Relaxed structures from a DFT study of an adlayer of NH on Al/Ir-terminated IrAl(110)

They can include metastable forms and reference structures, such as a clean host or a free molecule. Learned potentials proposed many of the starting structures, and made any amorphous part.

A slab (Al32H16Ir32N16), relaxed in rev-vdW-DF2 with the first 32 atoms held:
96
Lattice="10.4141 0 0 -3.4714 9.8185 0 0 0 22.5" pbc="T T F"
Ir 0.868 1.227 6
Al 3.471 1.227 6
Ir 6.075 1.227 6
Al 8.678 1.227 6
Al 0 3.682 6
Ir 2.603 3.682 6
Al 5.207 3.682 6
Ir 7.81 3.682 6
Ir -0.868 6.136 6
Al 1.736 6.136 6
Ir 4.339 6.136 6
Al 6.943 6.136 6
Al -1.736 8.591 6
Ir 0.868 8.591 6
Al 3.471 8.591 6
Ir 6.075 8.591 6
Al 0 0 8.126
Ir 2.603 0 8.126
Al 5.207 0 8.126
Ir 7.81 0 8.126
Ir -0.868 2.455 8.126
Al 1.736 2.455 8.126
Ir 4.339 2.455 8.126
Al 6.943 2.455 8.126
Al -1.736 4.909 8.126
Ir 0.868 4.909 8.126
Al 3.471 4.909 8.126
Ir 6.075 4.909 8.126
Ir -2.603 7.364 8.126
Al 0 7.364 8.126
Ir 2.603 7.364 8.126
Al 5.207 7.364 8.126
Ir 0.861 1.205 10.245
Ir 6.093 1.163 10.226
Al 0.038 3.745 10.155
Ir 7.877 3.686 10.226
Ir -0.832 6.134 10.185
Al 1.732 6.139 10.211
Al 3.425 8.534 10.156
Al -1.724 8.584 10.242
Ir 0.882 8.559 10.185
Ir 6.093 8.605 10.246
Al 3.476 1.179 10.262
Al 8.655 1.244 10.287
Al 5.274 3.634 10.25
Al 6.99 6.148 10.262
Ir 2.659 3.639 10.367
Ir 4.398 6.098 10.366
Ir -0.682 2.668 12.187
Ir 4.199 9.573 12.188
Ir -2.049 7.022 12.338
Ir -0.359 9.41 12.338
Ir 4.679 2.181 12.409
Ir 6.446 4.683 12.409
Ir 0.786 5.073 12.36
Ir 2.42 7.388 12.361
Al -3.372 9.746 12.442
Al 1.807 2.464 12.64
Al 3.356 4.99 12.635
Al 5.219 7.294 12.642
N 8.315 1.485 13.085
N 4.754 4.003 13.27
N 3.097 1.343 13.364
N 6.708 6.454 13.362
N 0.479 1.452 13.501
Al 6.912 2.479 13.52
N 5.73 8.883 13.503
N 2.095 4.029 13.65
N -0.571 4.127 13.585
N 2.86 8.982 13.586
N 3.84 6.5 13.651
N 0.966 6.681 13.709
N -1.501 8.427 13.736
H 8.803 1.14 13.919
Al -1.822 5.293 14.231
Al 1.344 9.776 14.233
H 4.767 3.994 14.301
H -2.232 8.943 14.252
H 3.046 1.359 14.398
N 5.51 1.662 14.384
H -0.015 3.746 14.37
N 7.213 4.074 14.384
H 1.575 6.248 14.435
H 6.679 6.493 14.397
H 3.405 8.584 14.371
H 0.211 1.606 14.481
H 5.496 9.086 14.483
H 1.87 4.212 14.633
H 3.591 6.65 14.634
Al -0.297 7.576 14.927
H 5.005 2.277 15.034
H 6.465 4.344 15.034
N -1.295 6.258 15.662
N 0.606 8.962 15.664
H -1.291 5.926 16.623
H 0.933 9.058 16.622

A slab (Al32H16Ir32N16), relaxed in rev-vdW-DF2 with the first 32 atoms held:
96
Lattice="10.4141 0 0 -3.4714 9.8185 0 0 0 22.5" pbc="T T F"
Ir 0.868 1.227 6
Al 3.471 1.227 6
Ir 6.075 1.227 6
Al 8.678 1.227 6
Al 0 3.682 6
Ir 2.603 3.682 6
Al 5.207 3.682 6
Ir 7.81 3.682 6
Ir -0.868 6.136 6
Al 1.736 6.136 6
Ir 4.339 6.136 6
Al 6.943 6.136 6
Al -1.736 8.591 6
Ir 0.868 8.591 6
Al 3.471 8.591 6
Ir 6.075 8.591 6
Al 0 0 8.126
Ir 2.603 0 8.126
Al 5.207 0 8.126
Ir 7.81 0 8.126
Ir -0.868 2.455 8.126
Al 1.736 2.455 8.126
Ir 4.339 2.455 8.126
Al 6.943 2.455 8.126
Al -1.736 4.909 8.126
Ir 0.868 4.909 8.126
Al 3.471 4.909 8.126
Ir 6.075 4.909 8.126
Ir -2.603 7.364 8.126
Al 0 7.364 8.126
Ir 2.603 7.364 8.126
Al 5.207 7.364 8.126
Ir 0.88 1.219 10.228
Al 8.685 1.2 10.238
Al 3.433 1.292 10.154
Al 0.042 3.648 10.229
Ir 7.881 3.643 10.242
Ir 2.613 3.701 10.246
Al 1.727 6.138 10.24
Ir 4.338 6.141 10.181
Al 3.435 8.589 10.25
Ir 6.065 8.584 10.168
Ir 6.043 1.256 10.288
Al 5.246 3.754 10.283
Ir -0.832 6.097 10.261
Al 6.911 6.138 10.342
Al -1.811 8.552 10.301
Ir 0.84 8.601 10.274
Ir 2.645 0.172 12.204
Ir 4.185 2.543 12.329
Ir 2.993 6.979 12.346
Ir 4.729 9.462 12.32
Ir -0.684 2.283 12.378
Ir 1.037 4.747 12.389
Al 8.301 5.091 12.402
Al 6.748 2.525 12.495
Al -0.271 7.491 12.525
Ir 6.9 7.638 12.534
Al 1.835 9.707 12.511
Ir 5.263 5.312 12.602
N 8.094 1.471 13.227
N -0.738 4.142 13.197
N 1.196 6.562 13.217
N 6.918 4.21 13.307
N -1.796 6.686 13.335
N -2.393 9.176 13.37
N 5.549 1.462 13.53
N 2.863 1.624 13.6
N 0.436 8.95 13.551
Al 1.43 2.654 13.742
N 3.562 8.446 13.745
N 4.363 3.972 13.824
N 5.918 6.657 13.983
H -1.832 8.698 14.092
Al 9.975 0.004 14.21
H -0.738 4.134 14.229
H 1.2 6.603 14.249
H 8.059 1.447 14.258
H 6.913 4.254 14.336
H 2.812 8.931 14.272
H 3.373 1.266 14.417
N -0.014 1.785 14.435
Al 3.21 5.3 14.403
H -1.889 6.681 14.362
H 5.329 1.551 14.529
H 5.04 3.571 14.49
N 1.663 4.307 14.488
H 0.228 9.217 14.521
H 6.603 6.166 14.585
H -0.637 2.331 15.04
H 0.889 4.683 15.045
Al 4.706 7.671 15.07
N 5.76 9.023 15.66
N 3.671 6.364 15.79
H 5.919 9.341 16.612
H 3.443 6.174 16.762

A slab (Al32H16Ir32N16), relaxed in rev-vdW-DF2 with the first 32 atoms held:
96
Lattice="10.4141 0 0 -3.4714 9.8185 0 0 0 22.5" pbc="T T F"
Ir 0.868 1.227 6
Al 3.471 1.227 6
Ir 6.075 1.227 6
Al 8.678 1.227 6
Al 0 3.682 6
Ir 2.603 3.682 6
Al 5.207 3.682 6
Ir 7.81 3.682 6
Ir -0.868 6.136 6
Al 1.736 6.136 6
Ir 4.339 6.136 6
Al 6.943 6.136 6
Al -1.736 8.591 6
Ir 0.868 8.591 6
Al 3.471 8.591 6
Ir 6.075 8.591 6
Al 0 0 8.126
Ir 2.603 0 8.126
Al 5.207 0 8.126
Ir 7.81 0 8.126
Ir -0.868 2.455 8.126
Al 1.736 2.455 8.126
Ir 4.339 2.455 8.126
Al 6.943 2.455 8.126
Al -1.736 4.909 8.126
Ir 0.868 4.909 8.126
Al 3.471 4.909 8.126
Ir 6.075 4.909 8.126
Ir -2.603 7.364 8.126
Al 0 7.364 8.126
Ir 2.603 7.364 8.126
Al 5.207 7.364 8.126
Al 3.478 1.201 10.238
Ir 6.086 1.219 10.229
Al 8.639 1.292 10.154
Ir 2.674 3.643 10.243
Al 5.249 3.648 10.229
Ir 7.819 3.701 10.246
Ir -0.869 6.141 10.181
Al 6.933 6.138 10.239
Al -1.772 8.589 10.249
Ir 0.858 8.584 10.168
Ir 0.835 1.256 10.288
Al 0.038 3.756 10.283
Al 1.704 6.138 10.342
Ir 4.375 6.097 10.261
Al 3.396 8.552 10.301
Ir 6.047 8.602 10.274
Ir 7.853 0.172 12.203
Ir 9.394 2.543 12.328
Ir -2.214 6.978 12.344
Ir -0.478 9.463 12.319
Ir 4.523 2.284 12.377
Ir 6.245 4.746 12.388
Al 3.095 5.092 12.401
Al 1.542 2.527 12.495
Al 4.938 7.492 12.524
Ir 1.692 7.642 12.534
Al -3.369 9.707 12.512
Ir 0.056 5.313 12.601
N 2.888 1.471 13.226
N 4.47 4.143 13.196
N 6.405 6.562 13.216
N 1.712 4.211 13.307
N 3.411 6.687 13.333
N 2.816 9.177 13.372
N 0.343 1.463 13.531
N 8.072 1.624 13.598
N 5.645 8.951 13.551
Al 6.638 2.653 13.74
N -1.648 8.447 13.742
N -0.844 3.972 13.823
N 0.711 6.659 13.983
H 3.377 8.699 14.093
Al 4.768 0.005 14.209
H 4.471 4.134 14.228
H 6.41 6.603 14.248
H 2.853 1.446 14.258
H 1.706 4.256 14.336
H -2.397 8.929 14.27
H 8.581 1.266 14.415
N 5.194 1.784 14.434
Al 8.416 5.299 14.4
H 3.319 6.681 14.36
H 0.123 1.552 14.53
H -0.166 3.572 14.489
N 6.871 4.305 14.488
H 5.435 9.216 14.521
H 1.396 6.168 14.585
H 4.571 2.33 15.039
H 6.098 4.682 15.045
Al -0.503 7.672 15.069
N 0.548 9.026 15.658
N -1.538 6.365 15.787
H 0.704 9.346 16.61
H -1.767 6.173 16.758

A slab (Al32H16Ir32N16), relaxed in rev-vdW-DF2 with the first 32 atoms held:
96
Lattice="10.4141 0 0 -3.4714 9.8185 0 0 0 22.5" pbc="T T F"
Ir 0.868 1.227 6
Al 3.471 1.227 6
Ir 6.075 1.227 6
Al 8.678 1.227 6
Al 0 3.682 6
Ir 2.603 3.682 6
Al 5.207 3.682 6
Ir 7.81 3.682 6
Ir -0.868 6.136 6
Al 1.736 6.136 6
Ir 4.339 6.136 6
Al 6.943 6.136 6
Al -1.736 8.591 6
Ir 0.868 8.591 6
Al 3.471 8.591 6
Ir 6.075 8.591 6
Al 0 0 8.126
Ir 2.603 0 8.126
Al 5.207 0 8.126
Ir 7.81 0 8.126
Ir -0.868 2.455 8.126
Al 1.736 2.455 8.126
Ir 4.339 2.455 8.126
Al 6.943 2.455 8.126
Al -1.736 4.909 8.126
Ir 0.868 4.909 8.126
Al 3.471 4.909 8.126
Ir 6.075 4.909 8.126
Ir -2.603 7.364 8.126
Al 0 7.364 8.126
Ir 2.603 7.364 8.126
Al 5.207 7.364 8.126
Ir 0.876 1.205 10.201
Al 3.459 1.205 10.212
Ir 6.131 1.21 10.248
Al 8.673 1.234 10.181
Al 0.01 3.694 10.193
Al 5.23 3.657 10.233
Ir 7.837 3.667 10.211
Ir -0.819 6.093 10.231
Al 1.723 6.128 10.171
Al 6.993 6.146 10.248
Al -1.741 8.591 10.215
Ir 0.893 8.566 10.212
Al 3.447 8.605 10.173
Ir 2.668 3.663 10.289
Ir 4.405 6.115 10.338
Ir 6.077 8.556 10.25
Ir -0.604 2.276 12.217
Ir 2.567 7.357 12.209
Ir 4.494 2.207 12.324
Ir 0.868 4.886 12.307
Ir -2.119 7.144 12.32
Ir -0.532 9.572 12.261
Ir 4.456 9.787 12.269
Ir 6.368 4.731 12.363
Al 5.219 7.391 12.707
Al 3.283 4.966 12.788
N 4.707 3.993 13.254
N 6.676 6.487 13.349
N 2.881 9.034 13.33
N 2.888 1.494 13.356
N 8.341 1.588 13.442
Al 6.791 2.472 13.388
N -0.598 3.958 13.402
N 1.025 6.651 13.398
N -1.99 8.828 13.512
Al 0.047 0.211 13.646
N 3.846 6.522 13.68
Al 1.358 2.457 13.763
N 5.56 8.889 13.842
Al 8.561 5.207 13.946
Al 1.301 9.731 13.938
N 2.038 4.15 13.993
H 1.575 6.361 14.232
H 3.314 8.66 14.192
H 3.138 1.289 14.347
N 5.42 1.605 14.261
H 4.774 3.927 14.277
N 7.153 4.06 14.273
H 8.691 1.394 14.399
H -0.267 3.713 14.361
H 6.714 6.492 14.382
Al -0.354 7.476 14.391
H -1.751 8.879 14.534
H 3.54 6.79 14.622
H 5.012 8.989 14.705
H 1.7 4.676 14.808
N 0.5 1.398 14.997
H 4.918 2.171 14.954
H 6.469 4.4 14.959
N -1.242 6.202 15.315
N 0.488 8.83 15.267
H 0.896 1.107 15.896
H -1.194 6.004 16.312
H 0.621 8.891 16.274
